Computed properties of BaMg2Bi2O8 (R-3)

BaMg2Bi2O8 was derived from BaMg2As2O8 (R-3; itself a constructed crystal) by replacing As by Bi.

The geometry is from r2SCAN (our DFT code, 500 eV cutoff) under symmetry constraints. Single-point runs followed with G0W0@HSE06 (VASP). Values from PBEsol (our DFT code) follow a separate relaxation.

Computing times, on virtual CPUs of a shared AMD EPYC server
Method | k-points | One run
r2SCAN (our DFT code) | 7×7×7 | 2.1 min on 1 CPU
PBEsol (our DFT code) | 7×7×7 | 72 s on 1 CPU
r2SCAN+D3(BJ)-ATM (our DFT code) | 7×7×7 | 57 s on 1 CPU
HSE06 (our DFT code) | 4×4×4 | 66 s on 2 CPUs
DD-RSH-CAM+SOC (our DFT code) | 4×4×4 | 4.2 min on 8 CPUs
G0W0@HSE06 (VASP) | 3×3×3 | not given
evGW@r2SCAN (VASP) | 2×2×2 | not given
G0W0+BSE (VASP) | 5×5×5 | not given
One run is the wall time to compute the 13-atom cell from scratch, at fixed geometry with those k-points, plus any analysis of its bands, orbitals and charges, which differs between methods. One run of DD-RSH-CAM+SOC (our DFT code) leaves out the run for its permittivity. The time of a method with +BSE in its name includes its semilocal bands and screening, but not the run whose gap it borrows.

The G0W0@HSE06 gap is rough, as its basis and k-mesh aren't fully converged. Spin-orbit coupling is left out of the properties listed below, though the crystal holds Bi.

{"space_group": "R-3 (No. 148, hexagonal axes)", "abc_angstrom": [5.318, 5.318, 23.335], "angles": [90, 90, 120], "sites": [["O", "6c", 0, 0, 0.3385], ["O", "18f", 0.3473, 0.0335, 0.2172], ["Mg", "6c", 0, 0, 0.1707], ["Bi", "6c", 0, 0, 0.4226], ["Ba", "3a", 0, 0, 0]]}

At 0 K, PBEsol finds it unstable, with imaginary vibration at the zone centre (down to 40i cm⁻¹).

Band gap (eV): r2SCAN gives 1.33, G0W0@HSE06 gives 3.28, PBEsol gives 0.77
Formation energy (eV/atom): r2SCAN gives −1.786, PBEsol gives −1.663
Volume per atom (Å³): r2SCAN gives 14.65, PBEsol gives 14.46
Bulk modulus (GPa): PBEsol gives 52
Harmonic-mean electron mass (m_e): r2SCAN gives 0.367, PBEsol gives 0.279
Shear modulus (GPa): PBEsol gives 26

In r2SCAN the gap is direct; the valence edge is mainly O p. evGW@r2SCAN tends to overestimate gaps. The self-consistent evGW@r2SCAN in the program VASP gives a band gap of 3.33 eV. Excitons were added by the Bethe-Salpeter equation (G0W0+BSE, in VASP), on r2SCAN bands moved rigidly to the gap of G0W0@HSE06. In tests, such excitons' binding energies lay 10 to 90% above those of published calculations. The ions are held still. In a polar crystal their screening weakens the real binding, at times severalfold if it is well under 1 eV. The equation's k-mesh and limited bands can put its refractive index 5% off, or 10% near the absorption edge. Too narrow a borrowed gap puts the excitons too low by as much, and an index too high. In G0W0+BSE, the lowest direct exciton's binding energy is 0.66 eV, the lowest bright exciton's energy is 2.62 eV and the mean refractive index at 589 nm is 2.17. The binding energy counts from the smallest direct gap, and that exciton is bright.